Relaxed point defects in NbAlO4 (I41md)

Each is one defect in a periodic cell, named by the atoms that it adds and removes. Nearby atoms may have rearranged, and its site needn't be the most stable one. Unless it was free, the lattice is the bulk crystal's, which may come from another functional.

One O vacancy (Al16Nb16O63), relaxed in HSE06:
95
Lattice="6.4568 -6.4568 5.8948 12.9136 0 11.7897 -12.9136 12.9136 0" pbc="T T T"
O -3.231 4.523 1.482
O -9.679 10.972 1.457
O 0 1.216 1.601
O -6.457 7.746 1.635
O 1.935 -0.013 2.936
Nb -3.235 3.243 2.884
Nb -9.676 9.707 2.874
Al -6.457 6.502 2.981
O -4.504 6.469 2.961
O -7.718 9.695 3.029
O -1.239 3.204 3.071
Nb 3.218 0.012 4.349
Al 0 3.482 4.427
Nb -3.216 6.475 4.352
O -6.457 7.743 4.44
Al -6.457 9.657 4.417
O 3.222 -1.97 4.502
O -3.221 4.489 4.498
Nb -6.457 12.811 5.837
Al 3.234 -3.224 5.891
O 5.175 -3.239 5.915
Al -3.225 3.227 5.884
O -1.268 3.225 5.852
O 1.268 3.225 5.852
O -5.175 9.675 5.915
O 1.96 0.024 5.965
O 4.482 -0.016 5.969
O -4.487 6.464 5.97
O -1.973 6.482 5.979
Nb 6.457 -3.313 7.323
Nb 0 3.196 7.286
Al 3.231 0.022 7.362
O 6.457 1.222 7.446
O 3.217 1.954 7.364
O 3.222 4.515 7.352
O 0 5.197 7.429
Al -3.234 6.464 7.358
O -3.242 8.41 7.378
O -3.226 10.98 7.377
O 6.457 -1.281 7.46
O 0 7.726 7.473
O 4.512 0.014 8.834
O 8.402 0.014 8.834
Nb 3.219 3.251 8.769
Al 0 6.435 8.845
O -1.953 6.451 8.844
O 1.953 6.451 8.844
Nb -3.221 9.699 8.779
Al 6.457 0.001 8.851
O 1.262 3.238 8.924
O 5.196 3.223 8.894
O -1.263 9.661 8.931
O 7.696 -3.253 8.966
Nb 9.672 0.018 10.246
Nb 3.238 6.469 10.244
O 6.457 -1.184 10.315
O 6.457 1.324 10.314
Al 6.457 3.274 10.288
O 0 5.136 10.297
O 0 7.69 10.338
Al 0 9.613 10.311
O 9.684 -4.489 10.394
O 9.678 -1.968 10.393
O 3.233 1.981 10.397
O 3.235 4.486 10.396
O 11.626 -3.26 11.779
Al 9.682 -3.229 11.778
Nb 6.457 0.125 11.783
Al 3.223 3.232 11.786
O 5.172 3.249 11.801
O 7.742 3.249 11.801
Nb 6.457 6.407 11.773
O 1.287 9.654 11.779
O 8.43 0.025 11.873
O 10.944 0.008 11.864
O 1.975 6.441 11.864
O 4.497 6.481 11.859
Nb 12.914 -3.317 13.177
Nb 6.457 3.308 13.196
O 12.914 -1.308 13.27
Al 9.691 0.007 13.253
O 9.699 1.953 13.272
Al 3.226 6.478 13.257
O 3.24 8.41 13.259
O 6.457 5.204 13.459
Al 12.914 -0.174 14.669
O 10.979 -0.013 14.726
O 14.174 -3.234 14.789
O 7.72 3.204 14.826
O 4.504 6.469 14.75
O 12.914 -1.29 16.119
O 6.457 5.152 16.216
O 16.137 -4.476 16.292
O 9.686 1.968 16.289
Nb 6.457 6.401 17.603
